Relaxed point defects in Ca7V3N9 (P21/m)

Each is one defect in a periodic cell, named by the atoms that it adds and removes. Nearby atoms may have rearranged, and its site needn't be the most stable one. Unless it was free, the lattice is the bulk crystal's, which may come from another functional.

Ru in place of one V atom (Ca28N36RuV11, charge -3), loosely relaxed in r2SCAN:
76
Lattice="-5.8037 0 -8.9518 6.2667 0 -8.9474 6.0352 -9.9391 0.0022" pbc="T T T"
Ca 3.942 -5.708 -16.569
Ca 0.839 -0.79 -16.398
V 3.13 -2.385 -15.403
N 5.629 -8.88 -14.853
N 3.135 -7.455 -14.945
N 5.629 -6.027 -14.851
N 2.736 -0.815 -14.765
N 2.427 -3.724 -14.395
V 4.687 -7.455 -14.104
Ca -1.143 -0.815 -13.55
Ca 4.891 -4.153 -13.547
Ca 7.94 -9.103 -13.36
Ca 1.817 -5.777 -13.368
V 2.012 -2.653 -12.735
N 4.17 -8.893 -12.36
N 4.168 -6.012 -12.359
N 1.024 -1.159 -12.163
N 1.077 -3.997 -11.909
N 3.581 -2.549 -11.916
V 3.591 -7.453 -11.506
N 1.646 -7.454 -11.397
N 7.645 -7.453 -11.373
Ca -0.28 -2.491 -10.775
Ca 5.755 -2.479 -10.775
Ca 5.864 -9.121 -10.475
Ca -0.131 -5.815 -10.511
Ca 5.863 -5.786 -10.475
Ca 2.831 -0.642 -10.509
Ca 2.819 -4.31 -10.269
Ca -3.218 -0.658 -10.275
N 4.179 -7.455 -9.646
N 10.155 -7.455 -9.554
V 2.241 -7.454 -9.541
V 8.215 -7.453 -9.545
N -1.186 -4.066 -9.163
N 4.849 -0.904 -9.162
N 4.892 -3.98 -9.129
N -1.146 -0.99 -9.133
N 1.625 -8.989 -8.791
N 7.643 -9.003 -8.793
N 1.625 -5.919 -8.792
N 7.643 -5.903 -8.794
V -1.768 -2.518 -8.371
V 4.268 -2.452 -8.368
N -3.697 -2.476 -8.344
N 2.34 -2.492 -8.342
Ca 9.744 -9.205 -7.614
Ca 0.608 -4.178 -7.446
Ca 6.608 -4.174 -7.364
Ca 0.571 -0.793 -7.367
Ca 3.692 -9.144 -7.265
Ca 3.69 -5.761 -7.262
Ca 0.798 -7.453 -7.07
Ca 6.678 -7.452 -7.101
N -1.19 -2.587 -6.537
V 2.899 -2.581 -6.452
N 4.845 -2.382 -6.535
N 5.633 -9.068 -5.902
N 2.742 -7.453 -5.887
N 5.631 -5.838 -5.902
N 2.504 -4.148 -5.808
N 2.198 -1.239 -5.449
Ru 4.574 -7.453 -4.784
Ca 4.693 -4.195 -4.57
Ca -1.341 -0.772 -4.574
Ca 7.621 -9.129 -4.417
Ca 1.672 -5.805 -4.412
V 1.782 -2.316 -3.788
N 3.831 -9.03 -3.265
N 3.831 -5.877 -3.264
N 0.794 -3.81 -3.214
N 3.35 -2.419 -2.969
N 0.844 -0.973 -2.964
V 3.344 -7.454 -2.518
Ca 5.673 -9.093 -1.559
Ca 2.599 -4.326 -1.558

Ru in place of one V atom (Ca28N36RuV11, charge -1), loosely relaxed in r2SCAN:
76
Lattice="-5.8037 0 -8.9518 6.2667 0 -8.9474 6.0352 -9.9391 0.0022" pbc="T T T"
Ca 3.947 -5.72 -16.34
Ca 0.845 -0.85 -16.348
V 3.136 -2.616 -15.381
N 5.698 -9.019 -14.87
N 3.154 -7.605 -14.819
N 2.737 -4.222 -14.826
N 5.708 -6.178 -14.614
N 2.414 -1.249 -14.384
V 4.753 -7.682 -14.047
Ca 4.903 -4.216 -13.507
Ca -1.175 -0.848 -13.477
Ca 7.834 -9.075 -13.407
Ca 1.818 -5.732 -13.311
V 1.987 -2.237 -12.731
N 4.355 -8.694 -12.4
N 1.052 -3.744 -12.217
N 4 -5.717 -11.994
N 3.57 -2.328 -11.913
N 1.033 -0.92 -11.904
N 1.657 -7.466 -11.4
V 3.601 -7.327 -11.438
N 7.679 -7.5 -11.316
Ca -0.338 -2.524 -10.814
Ca 5.705 -2.487 -10.796
Ca 5.943 -9.095 -10.472
Ca 2.79 -4.261 -10.456
Ca 5.923 -5.836 -10.419
Ca -0.342 -5.897 -10.335
Ca -3.279 -0.677 -10.283
Ca 2.742 -0.746 -10.215
V 2.203 -7.457 -9.564
N 4.151 -7.511 -9.561
V 8.53 -7.489 -9.53
N -1.157 -4.006 -9.095
N 4.893 -4.045 -9.114
N -1.13 -0.958 -9.145
N 4.88 -0.977 -9.12
N 10.302 -7.497 -9
N 1.59 -9 -8.809
N 7.754 -8.977 -8.776
N 7.759 -5.962 -8.816
N 1.603 -5.915 -8.81
V -1.746 -2.477 -8.341
V 4.3 -2.508 -8.34
N -3.681 -2.42 -8.316
N 2.362 -2.42 -8.322
Ca 3.714 -9.262 -7.693
Ca 9.74 -9.339 -7.488
Ca 3.682 -5.731 -7.505
Ca 6.701 -4.196 -7.486
Ca 0.655 -4.133 -7.495
Ca 0.607 -0.831 -7.399
Ca 0.623 -7.474 -7.218
Ca 6.862 -7.465 -7.156
N -1.18 -2.474 -6.501
N 4.859 -2.452 -6.499
V 2.913 -2.603 -6.442
N 5.479 -9.038 -6.096
N 2.917 -7.641 -6.103
N 2.531 -4.22 -5.933
N 5.478 -6.173 -5.771
N 2.185 -1.239 -5.434
V 4.499 -7.71 -5.288
Ca 4.694 -4.223 -4.611
Ca -1.385 -0.832 -4.597
Ca 1.614 -5.69 -4.453
Ca 7.581 -9.073 -4.345
V 1.74 -2.252 -3.782
N 4.346 -8.662 -3.602
N 0.79 -3.77 -3.248
N 3.752 -5.536 -3.034
N 3.319 -2.319 -2.962
N 0.797 -0.946 -2.955
Ru 3.263 -7.29 -2.835
Ca 5.533 -9.059 -1.51
Ca 2.565 -4.217 -1.47

Ru in place of one V atom (Ca28N36RuV11, charge -2, atomic moments summing to 0.9 μB), loosely relaxed in r2SCAN:
76
Lattice="-5.8037 0 -8.9518 6.2667 0 -8.9474 6.0352 -9.9391 0.0022" pbc="T T T"
Ca 3.952 -5.705 -16.563
Ca 0.841 -0.799 -16.394
V 3.126 -2.377 -15.393
N 3.145 -7.456 -14.937
N 5.648 -8.878 -14.837
N 5.639 -6.027 -14.838
N 2.742 -0.793 -14.777
N 2.404 -3.72 -14.393
V 4.696 -7.453 -14.092
Ca 4.889 -4.148 -13.54
Ca -1.143 -0.821 -13.542
Ca 7.911 -9.121 -13.349
Ca 1.84 -5.779 -13.346
V 2.004 -2.656 -12.727
N 4.173 -8.892 -12.351
N 4.166 -6.012 -12.349
N 1.029 -1.156 -12.158
N 1.074 -3.997 -11.901
N 3.577 -2.549 -11.914
V 3.598 -7.455 -11.492
N 1.653 -7.453 -11.385
N 7.654 -7.466 -11.383
Ca -0.283 -2.486 -10.766
Ca 5.752 -2.481 -10.765
Ca 5.866 -9.123 -10.465
Ca -0.132 -5.808 -10.496
Ca 5.867 -5.79 -10.468
Ca 2.832 -0.653 -10.489
Ca 2.821 -4.311 -10.277
Ca -3.215 -0.656 -10.276
N 4.179 -7.454 -9.621
N 10.165 -7.455 -9.568
V 2.241 -7.457 -9.532
V 8.227 -7.456 -9.55
N -1.185 -4.061 -9.152
N 4.849 -0.911 -9.151
N 4.894 -3.994 -9.11
N -1.147 -0.984 -9.117
N 1.627 -8.988 -8.778
N 7.658 -9.005 -8.796
N 1.63 -5.923 -8.771
N 7.648 -5.912 -8.791
V -1.77 -2.517 -8.359
V 4.27 -2.457 -8.357
N -3.701 -2.489 -8.332
N 2.342 -2.493 -8.333
Ca 9.758 -9.207 -7.608
Ca 0.606 -4.169 -7.44
Ca 6.626 -4.164 -7.366
Ca 0.586 -0.808 -7.369
Ca 3.711 -9.164 -7.32
Ca 3.692 -5.717 -7.345
Ca 0.798 -7.453 -7.06
Ca 6.709 -7.465 -7.107
N -1.195 -2.581 -6.526
N 4.847 -2.398 -6.523
V 2.899 -2.592 -6.447
N 5.626 -9.054 -5.898
N 2.792 -7.439 -5.872
N 5.599 -5.908 -5.85
N 2.512 -4.171 -5.825
N 2.184 -1.252 -5.444
Ru 4.543 -7.456 -4.886
Ca 4.683 -4.182 -4.56
Ca -1.337 -0.784 -4.577
Ca 7.643 -9.134 -4.403
Ca 1.645 -5.778 -4.398
V 1.774 -2.307 -3.776
N 3.878 -8.983 -3.3
N 3.816 -5.864 -3.257
N 0.792 -3.803 -3.209
N 3.347 -2.414 -2.964
N 0.842 -0.968 -2.951
V 3.343 -7.435 -2.524
Ca 5.676 -9.097 -1.545
Ca 2.591 -4.306 -1.537

Cu in place of one Ca atom (Ca27CuN36V12, charge -1), loosely relaxed in r2SCAN:
76
Lattice="-5.8037 0 -8.9518 6.2667 0 -8.9474 6.0352 -9.9391 0.0022" pbc="T T T"
Ca 4.034 -5.686 -16.374
Ca 0.821 -0.811 -16.366
V 3.112 -2.595 -15.404
N 5.692 -9.032 -14.965
N 3.157 -7.591 -14.913
N 2.813 -4.234 -14.841
N 5.698 -6.262 -14.501
N 2.28 -1.272 -14.431
V 4.741 -7.734 -14.088
Ca 4.973 -4.207 -13.583
Ca -1.18 -0.875 -13.55
Ca 1.877 -5.73 -13.357
Ca 7.824 -9.119 -13.346
V 1.947 -2.291 -12.773
N 4.339 -8.731 -12.43
N 0.993 -3.8 -12.229
N 3.98 -5.718 -12.017
N 3.534 -2.404 -11.984
N 1.013 -0.961 -11.935
V 3.602 -7.336 -11.462
N 1.658 -7.513 -11.401
N 7.692 -7.407 -11.362
Ca -0.283 -2.48 -10.762
Ca 5.701 -2.482 -10.816
Ca 5.896 -9.101 -10.489
Ca -0.168 -5.832 -10.499
Ca 2.823 -4.235 -10.507
Ca 5.89 -5.771 -10.438
Ca 2.824 -0.631 -10.407
Ca -3.252 -0.73 -10.256
N 4.159 -7.535 -9.594
N 10.212 -7.474 -9.568
V 2.224 -7.429 -9.555
V 8.276 -7.428 -9.53
N -1.098 -4.05 -9.08
N 4.873 -4.008 -9.128
N 4.851 -0.964 -9.12
N -1.139 -0.926 -9.104
N 1.609 -5.864 -8.856
N 7.653 -8.966 -8.763
N 7.702 -5.885 -8.757
N 1.635 -8.962 -8.736
Cu 0.817 -3.911 -8.436
N -3.631 -2.464 -8.351
V 4.238 -2.506 -8.353
N 2.311 -2.599 -8.336
V -1.662 -2.474 -8.287
Ca 9.742 -9.259 -7.619
Ca 3.789 -9.113 -7.589
Ca 3.496 -5.44 -7.445
Ca 6.623 -4.178 -7.426
Ca 0.621 -0.908 -7.385
Ca 6.823 -7.446 -7.097
Ca 0.732 -7.332 -7.127
N 4.766 -2.522 -6.518
V 2.805 -2.594 -6.396
N -1.283 -2.272 -6.418
N 2.898 -7.393 -5.978
N 5.402 -5.938 -6.005
N 5.462 -8.767 -5.734
N 2.254 -1.171 -5.477
N 2.454 -4.001 -5.434
V 4.49 -7.277 -5.174
Ca 4.663 -4.156 -4.553
Ca -1.423 -0.782 -4.558
Ca 7.644 -9.138 -4.358
Ca 1.595 -5.794 -4.324
V 1.811 -2.47 -3.782
N 4.127 -6.229 -3.488
N 3.733 -9.151 -3.133
N 0.835 -3.895 -3.052
N 0.838 -1.047 -3.018
N 3.364 -2.465 -2.926
V 3.375 -7.568 -2.511
Ca 5.688 -9.151 -1.525
Ca 2.543 -4.18 -1.271

Cu in place of one Ca atom (Ca27CuN36V12, charge +1, atomic moments summing to 1.7 μB), loosely relaxed in r2SCAN:
76
Lattice="-5.8037 0 -8.9518 6.2667 0 -8.9474 6.0352 -9.9391 0.0022" pbc="T T T"
Ca 4.032 -5.685 -16.367
Ca 0.822 -0.759 -16.38
V 3.082 -2.588 -15.373
N 5.691 -9.033 -14.964
N 3.156 -7.586 -14.91
N 2.784 -4.211 -14.823
N 5.693 -6.262 -14.51
N 2.216 -1.309 -14.433
V 4.736 -7.731 -14.082
Ca 4.969 -4.237 -13.563
Ca -1.162 -0.852 -13.534
Ca 7.825 -9.115 -13.357
Ca 1.87 -5.753 -13.353
V 1.939 -2.301 -12.755
N 4.329 -8.744 -12.428
N 0.993 -3.807 -12.218
N 3.988 -5.743 -12.031
N 3.533 -2.404 -11.982
N 1.018 -0.964 -11.927
V 3.6 -7.349 -11.457
N 1.657 -7.517 -11.392
N 7.696 -7.408 -11.357
Ca -0.288 -2.482 -10.793
Ca 5.693 -2.479 -10.836
Ca 5.914 -9.085 -10.499
Ca -0.161 -5.848 -10.508
Ca 2.832 -4.272 -10.54
Ca 5.897 -5.778 -10.442
Ca 2.842 -0.582 -10.442
Ca -3.22 -0.665 -10.316
N 4.157 -7.536 -9.59
N 10.211 -7.467 -9.57
V 2.224 -7.427 -9.551
V 8.28 -7.423 -9.527
N -1.069 -4.02 -9.086
N 4.878 -3.984 -9.134
N 4.85 -0.99 -9.121
N -1.11 -0.949 -9.117
N 1.611 -5.855 -8.857
N 7.66 -8.966 -8.762
N 7.71 -5.874 -8.759
N 1.638 -8.966 -8.742
Cu 0.826 -3.936 -8.429
V 4.235 -2.507 -8.366
N 2.328 -2.627 -8.267
N -3.559 -2.463 -8.302
V -1.626 -2.46 -8.303
Ca 9.744 -9.247 -7.614
Ca 3.785 -9.096 -7.588
Ca 3.501 -5.458 -7.448
Ca 6.614 -4.227 -7.42
Ca 0.631 -0.821 -7.39
Ca 6.822 -7.436 -7.105
Ca 0.731 -7.328 -7.131
N 4.696 -2.536 -6.545
V 2.765 -2.599 -6.367
N -1.332 -2.272 -6.448
N 2.902 -7.396 -5.971
N 5.398 -5.938 -6.004
N 5.468 -8.783 -5.757
N 2.222 -1.177 -5.478
N 2.422 -3.976 -5.39
V 4.495 -7.292 -5.172
Ca 4.665 -4.187 -4.532
Ca -1.387 -0.763 -4.544
Ca 7.647 -9.124 -4.356
Ca 1.581 -5.815 -4.319
V 1.803 -2.48 -3.764
N 4.122 -6.231 -3.494
N 3.745 -9.136 -3.157
N 0.837 -3.9 -3.035
N 0.84 -1.048 -3.016
N 3.359 -2.466 -2.919
V 3.375 -7.564 -2.51
Ca 5.694 -9.137 -1.529
Ca 2.563 -4.224 -1.304

Cu in place of one Ca atom (Ca27CuN36V12, atomic moments summing to 0.8 μB), loosely relaxed in r2SCAN:
76
Lattice="-5.8037 0 -8.9518 6.2667 0 -8.9474 6.0352 -9.9391 0.0022" pbc="T T T"
Ca 4.044 -5.693 -16.381
Ca 0.85 -0.795 -16.381
V 3.118 -2.598 -15.406
N 5.693 -9.041 -14.97
N 3.159 -7.595 -14.917
N 2.815 -4.233 -14.853
N 5.705 -6.269 -14.513
N 2.253 -1.292 -14.427
V 4.742 -7.736 -14.092
Ca 4.977 -4.213 -13.598
Ca -1.16 -0.853 -13.529
Ca 7.826 -9.116 -13.362
Ca 1.885 -5.736 -13.374
V 1.939 -2.285 -12.77
N 4.339 -8.731 -12.438
N 0.988 -3.801 -12.235
N 3.991 -5.733 -12.04
N 3.524 -2.4 -11.976
N 1.009 -0.953 -11.931
V 3.604 -7.339 -11.466
N 1.659 -7.51 -11.402
N 7.698 -7.41 -11.363
Ca -0.291 -2.475 -10.77
Ca 5.696 -2.48 -10.845
Ca 2.822 -4.264 -10.552
Ca 5.896 -9.095 -10.484
Ca -0.167 -5.842 -10.504
Ca 5.903 -5.776 -10.454
Ca 2.832 -0.591 -10.439
Ca -3.241 -0.728 -10.263
N 4.158 -7.517 -9.595
N 10.213 -7.476 -9.571
V 2.225 -7.429 -9.561
V 8.279 -7.43 -9.533
N -1.084 -4.044 -9.087
N 4.876 -3.987 -9.148
N 4.848 -0.993 -9.129
N -1.132 -0.925 -9.1
N 1.615 -5.862 -8.86
N 7.66 -8.97 -8.762
N 7.707 -5.884 -8.769
N 1.637 -8.965 -8.746
Cu 0.813 -3.928 -8.435
V 4.24 -2.511 -8.374
N 2.334 -2.632 -8.271
N -3.623 -2.461 -8.349
V -1.655 -2.471 -8.287
Ca 9.745 -9.26 -7.616
Ca 3.783 -9.106 -7.587
Ca 3.512 -5.456 -7.466
Ca 6.652 -4.195 -7.443
Ca 0.595 -0.858 -7.375
Ca 6.827 -7.437 -7.108
Ca 0.735 -7.338 -7.136
N 4.699 -2.536 -6.551
V 2.77 -2.6 -6.373
N -1.275 -2.273 -6.42
N 2.902 -7.39 -5.978
N 5.403 -5.93 -6.016
N 5.469 -8.772 -5.749
N 2.236 -1.178 -5.474
N 2.426 -3.982 -5.406
V 4.498 -7.278 -5.182
Ca -1.416 -0.778 -4.559
Ca 4.669 -4.183 -4.538
Ca 7.649 -9.129 -4.353
Ca 1.587 -5.811 -4.319
V 1.806 -2.473 -3.765
N 4.131 -6.239 -3.505
N 3.743 -9.146 -3.144
N 0.841 -3.899 -3.043
N 0.842 -1.047 -3.017
N 3.37 -2.465 -2.932
V 3.378 -7.57 -2.514
Ca 5.697 -9.143 -1.532
Ca 2.552 -4.179 -1.273
